Relaxed structures: Pm-3m MgPd(100) on R-3c Al2O3(01-12)

5 cells of MgPd(100) on 2 of Al2O3(01-12), with [02-1] along [20-2-1]; the film is strained by +2.9% and −4.4% in the plane and +1.4% along its normal. The learned potential PET-MAD placed the film on the substrate, for up to three pairs of terminations. DFT then relaxed up to 6 Å on each side of the interface, with the rest of the substrate held and the rest of the film rigid, and the same atoms of each slab alone.

The interface (40 Al, 20 Mg, 60 O and 20 Pd atoms), relaxed in r2SCAN+rVV10:
140
Lattice="4.7491 5.1145 0 -4.7491 5.1145 0 0 0 43.2" pbc="T T F"
O -0.766 3.574 7.2
O -1.608 6.132 7.199
O 3.141 6.132 7.199
O -0.766 8.689 7.2
Al -2.239 2.68 7.608
Al -0.135 5.237 7.607
Al 4.614 5.237 7.607
Al -2.239 7.795 7.608
O 0.93 1.597 8.113
O -3.304 4.154 8.114
O 1.445 4.154 8.114
O 0.93 6.712 8.113
Al 0.019 3.032 8.889
Al -2.392 5.589 8.889
Al 2.357 5.589 8.889
Al 0.019 8.146 8.889
O -1.639 2.291 9.338
O -0.735 4.849 9.339
O 4.014 4.849 9.339
O -1.639 7.406 9.338
O 0.736 3.118 10.615
O -3.111 5.676 10.614
O 1.638 5.676 10.614
O 0.736 8.232 10.615
Al -0.001 4.905 11.002
Al -2.373 7.463 11.001
Al 2.376 7.462 11.001
Al -0.001 10.02 11.002
O -0.92 1.233 11.708
O -1.454 3.791 11.708
O 3.295 3.791 11.708
O -0.92 6.348 11.708
Al 0 2.676 12.416
Al -2.375 5.233 12.416
Al 2.375 5.233 12.416
Al 0 7.79 12.416
O 1.647 1.909 12.772
O -4.022 4.466 12.772
O 0.727 4.466 12.772
O 1.647 7.023 12.772
O -0.727 2.763 14.117
O -1.647 5.32 14.117
O 3.102 5.32 14.117
O -0.727 7.878 14.117
Al 0 4.553 14.472
Al -2.374 7.11 14.472
Al 2.374 7.11 14.472
Al 0 9.668 14.472
O 1.454 3.438 15.18
O -3.829 5.995 15.18
O 0.92 5.995 15.18
O 1.454 8.553 15.18
Al 0 2.323 15.888
Al -2.374 4.881 15.888
Al 2.374 4.881 15.888
Al 0 7.438 15.888
O -0.727 4.114 16.244
O -1.647 6.671 16.244
O 3.102 6.671 16.244
O -0.727 9.228 16.244
O 0.727 2.411 17.589
O -3.102 4.968 17.589
O 1.647 4.968 17.589
O 0.727 7.525 17.589
Al 0 4.201 17.944
Al -2.374 6.758 17.944
Al 2.374 6.758 17.944
Al 0 9.315 17.944
O -1.454 3.085 18.648
O -0.92 5.641 18.644
O 3.829 5.643 18.643
O -1.455 8.2 18.641
Al 0.001 7.083 19.349
Al 0 1.968 19.358
Al -2.373 4.528 19.357
Al 2.37 4.525 19.35
O 0.728 3.758 19.738
O -3.105 6.319 19.735
O 1.644 6.318 19.73
O 0.732 8.877 19.729
O -0.716 2.03 21.043
O -1.66 4.6 21.044
O 3.1 4.59 21.023
O -0.729 7.152 21.023
Al -0.019 3.838 21.447
Al -2.374 6.399 21.443
Al 2.382 6.4 21.436
Al 0.006 8.967 21.428
O 1.448 2.719 22.221
O -3.817 5.285 22.203
O 0.925 5.269 22.189
O 1.449 7.831 22.186
Al -2.335 4.215 22.84
Al 2.449 4.182 22.782
Al -0.048 6.768 22.763
Al -0.069 1.635 22.856
O -0.801 3.322 23.135
O 3.128 5.879 23.139
O -0.736 8.469 23.128
O -1.592 5.905 23.159
Pd 1.334 2.036 25.141
Pd 0.387 9.283 25.063
Pd 2.327 5.35 25.199
Pd -1.425 3.131 25.259
Pd -0.639 6.207 25.266
Mg 0.438 4.199 26.63
Mg 1.313 7.303 26.637
Mg -1.513 8.32 26.614
Mg -0.508 1.09 26.69
Mg -2.507 5.128 26.668
Pd 1.364 2.147 28.23
Pd -1.495 3.145 28.226
Pd 2.299 5.219 28.222
Pd -0.574 6.246 28.207
Pd 0.371 9.287 28.267
Mg -0.555 1.123 29.813
Mg 0.387 4.196 29.797
Mg -2.449 5.207 29.802
Mg 1.342 7.245 29.805
Mg -1.515 8.274 29.813
Pd 1.341 2.141 31.418
Pd -1.508 3.163 31.418
Pd 2.291 5.209 31.418
Pd -0.558 6.232 31.418
Pd 0.392 9.301 31.418
Mg -0.56 1.117 32.989
Mg 0.39 4.186 32.989
Mg -2.459 5.209 32.989
Mg 1.34 7.255 32.989
Mg -1.51 8.278 32.989
Pd 1.341 2.141 34.617
Pd -1.509 3.163 34.617
Pd 2.29 5.209 34.617
Pd -0.559 6.232 34.617
Pd 0.391 9.301 34.617
Mg -0.563 1.12 36.106
Mg 0.387 4.188 36.106
Mg -2.463 5.211 36.106
Mg 1.337 7.257 36.106
Mg -1.513 8.28 36.106

The strained slab of Pm-3m MgPd(100) alone (20 Mg and 20 Pd atoms), relaxed in r2SCAN+rVV10:
40
Lattice="4.7491 5.1145 0 -4.7491 5.1145 0 0 0 24" pbc="T T F"
Pd 1.337 2.154 6.53
Pd -1.512 3.177 6.53
Pd 2.287 5.222 6.53
Pd -0.563 6.245 6.53
Pd 0.387 9.314 6.53
Mg -0.562 1.131 7.964
Mg 0.387 4.199 7.964
Mg -2.462 5.222 7.964
Mg 1.337 7.268 7.964
Mg -1.512 8.291 7.964
Pd 1.338 2.153 9.586
Pd -1.512 3.176 9.586
Pd 2.287 5.222 9.586
Pd -0.562 6.245 9.586
Pd 0.388 9.314 9.586
Mg -0.562 1.13 11.143
Mg 0.388 4.199 11.143
Mg -2.462 5.222 11.143
Mg 1.338 7.268 11.143
Mg -1.512 8.291 11.143
Pd 1.338 2.153 12.741
Pd -1.511 3.176 12.741
Pd 2.288 5.222 12.741
Pd -0.562 6.245 12.741
Pd 0.388 9.313 12.741
Mg -0.563 1.13 14.312
Mg 0.387 4.198 14.312
Mg -2.463 5.221 14.312
Mg 1.336 7.267 14.312
Mg -1.513 8.29 14.312
Pd 1.337 2.153 15.94
Pd -1.512 3.176 15.94
Pd 2.287 5.222 15.94
Pd -0.562 6.245 15.94
Pd 0.387 9.313 15.94
Mg -0.566 1.132 17.429
Mg 0.383 4.201 17.429
Mg -2.466 5.224 17.429
Mg 1.333 7.269 17.429
Mg -1.516 8.292 17.429

The interface (40 Al, 20 Mg, 60 O and 20 Pd atoms), relaxed in r2SCAN+rVV10:
140
Lattice="4.7491 5.1145 0 -4.7491 5.1145 0 0 0 43.2" pbc="T T F"
O -0.766 3.574 7.139
O -1.608 6.132 7.137
O 3.141 6.132 7.137
O -0.766 8.689 7.139
Al -2.239 2.68 7.546
Al -0.135 5.237 7.546
Al 4.614 5.237 7.546
Al -2.239 7.795 7.546
O 0.93 1.597 8.052
O -3.304 4.154 8.052
O 1.445 4.154 8.052
O 0.93 6.712 8.052
Al 0.019 3.032 8.828
Al -2.392 5.589 8.827
Al 2.357 5.589 8.827
Al 0.019 8.146 8.828
O -1.639 2.291 9.276
O -0.735 4.849 9.277
O 4.014 4.849 9.277
O -1.639 7.406 9.276
O 0.736 3.118 10.553
O -3.111 5.676 10.553
O 1.638 5.676 10.553
O 0.736 8.232 10.553
Al -0.001 4.905 10.94
Al -2.373 7.463 10.939
Al 2.376 7.462 10.939
Al -0.001 10.02 10.94
O -0.92 1.233 11.647
O -1.454 3.791 11.647
O 3.295 3.791 11.647
O -0.92 6.348 11.647
Al 0 2.676 12.355
Al -2.375 5.233 12.355
Al 2.375 5.233 12.355
Al 0 7.79 12.355
O 1.647 1.909 12.71
O -4.022 4.466 12.71
O 0.727 4.466 12.71
O 1.647 7.023 12.71
O -0.727 2.763 14.055
O -1.647 5.32 14.055
O 3.102 5.32 14.055
O -0.727 7.878 14.055
Al 0 4.553 14.411
Al -2.374 7.11 14.411
Al 2.374 7.11 14.411
Al 0 9.668 14.411
O 1.454 3.438 15.118
O -3.829 5.995 15.118
O 0.92 5.995 15.118
O 1.454 8.553 15.118
Al 0 2.323 15.826
Al -2.374 4.881 15.826
Al 2.374 4.881 15.826
Al 0 7.438 15.826
O -0.727 4.114 16.182
O -1.647 6.671 16.182
O 3.102 6.671 16.182
O -0.727 9.228 16.182
O 0.727 2.411 17.527
O -3.102 4.968 17.527
O 1.647 4.968 17.527
O 0.727 7.525 17.527
Al 0 4.201 17.882
Al -2.374 6.758 17.882
Al 2.374 6.758 17.882
Al 0 9.315 17.882
O -1.454 3.086 18.588
O -0.917 5.642 18.59
O 3.83 5.644 18.582
O -1.454 8.2 18.583
Al 0.004 1.969 19.29
Al -2.37 4.527 19.304
Al 2.372 4.527 19.288
Al 0.003 7.089 19.294
O 0.728 3.759 19.671
O -3.097 6.318 19.668
O 1.642 6.317 19.667
O 0.734 8.879 19.666
O -0.738 2.039 20.973
O -1.639 4.601 21.004
O 3.095 4.603 20.967
O -0.711 7.172 20.982
Al -0.006 3.849 21.38
Al -2.347 6.391 21.374
Al 2.367 6.397 21.376
Al 0.005 8.972 21.373
O 1.448 2.712 22.098
O -3.806 5.286 22.097
O 0.932 5.285 22.131
O 1.464 7.841 22.121
Al -0.057 1.612 22.677
Al 2.398 4.183 22.717
Al -2.308 4.209 22.836
Al -0.026 6.811 22.762
O -0.711 3.317 23.133
O 3.176 5.852 23.133
O -1.599 5.966 23.102
O -0.768 8.511 23.112
Mg 3.977 4.752 24.901
Mg -1.918 6.708 24.996
Mg -0.064 3.121 25.124
Mg 1.173 5.922 25.394
Mg -2.89 3.794 25.599
Pd 2.049 3.766 26.52
Pd -3.856 6.024 26.608
Pd -0.069 7.793 26.785
Pd -0.899 4.93 26.873
Pd 3.004 6.949 26.893
Mg 3.864 4.815 28.304
Mg 0.108 2.902 28.387
Mg 1.054 5.887 28.419
Mg -1.924 6.9 28.393
Mg -2.825 3.842 28.451
Pd 1.975 3.856 29.999
Pd -0.891 4.896 30.001
Pd -3.779 5.893 29.986
Pd 2.937 6.908 29.994
Pd 0.032 7.925 29.987
Mg 0.055 2.829 31.61
Mg -2.794 3.852 31.61
Mg 3.854 4.875 31.61
Mg 1.005 5.897 31.61
Mg -1.844 6.92 31.61
Pd 1.956 3.852 33.161
Pd -0.894 4.875 33.161
Pd -3.743 5.898 33.161
Pd 2.906 6.921 33.161
Pd 0.056 7.944 33.161
Mg 0.055 2.828 34.783
Mg -2.795 3.851 34.783
Mg 3.854 4.873 34.783
Mg 1.004 5.896 34.783
Mg -1.845 6.919 34.783
Pd 1.953 3.851 36.204
Pd -0.896 4.874 36.204
Pd -3.745 5.897 36.204
Pd 2.903 6.92 36.204
Pd 0.054 7.943 36.204

The strained slab of Pm-3m MgPd(100) alone (20 Mg and 20 Pd atoms), relaxed in r2SCAN+rVV10:
40
Lattice="4.7491 5.1145 0 -4.7491 5.1145 0 0 0 24" pbc="T T F"
Mg 0.117 2.885 6.565
Mg -2.733 3.908 6.565
Mg 3.915 4.93 6.566
Mg 1.066 5.954 6.566
Mg -1.783 6.976 6.566
Pd 2.016 3.907 8.04
Pd -0.833 4.93 8.04
Pd -3.683 5.953 8.038
Pd 2.966 6.976 8.038
Pd 0.117 7.999 8.039
Mg 0.116 2.884 9.656
Mg -2.733 3.907 9.656
Mg 3.916 4.93 9.656
Mg 1.067 5.953 9.656
Mg -1.783 6.976 9.656
Pd 2.016 3.907 11.24
Pd -0.833 4.93 11.24
Pd -3.683 5.953 11.241
Pd 2.966 6.976 11.241
Pd 0.117 7.998 11.24
Mg 0.116 2.884 12.835
Mg -2.733 3.907 12.835
Mg 3.916 4.93 12.835
Mg 1.066 5.953 12.835
Mg -1.783 6.976 12.835
Pd 2.017 3.907 14.386
Pd -0.832 4.93 14.386
Pd -3.682 5.953 14.386
Pd 2.967 6.976 14.386
Pd 0.117 7.999 14.386
Mg 0.116 2.883 16.008
Mg -2.734 3.906 16.008
Mg 3.915 4.929 16.008
Mg 1.066 5.952 16.008
Mg -1.784 6.975 16.008
Pd 2.015 3.906 17.429
Pd -0.835 4.929 17.429
Pd -3.684 5.952 17.429
Pd 2.965 6.975 17.429
Pd 0.115 7.998 17.429
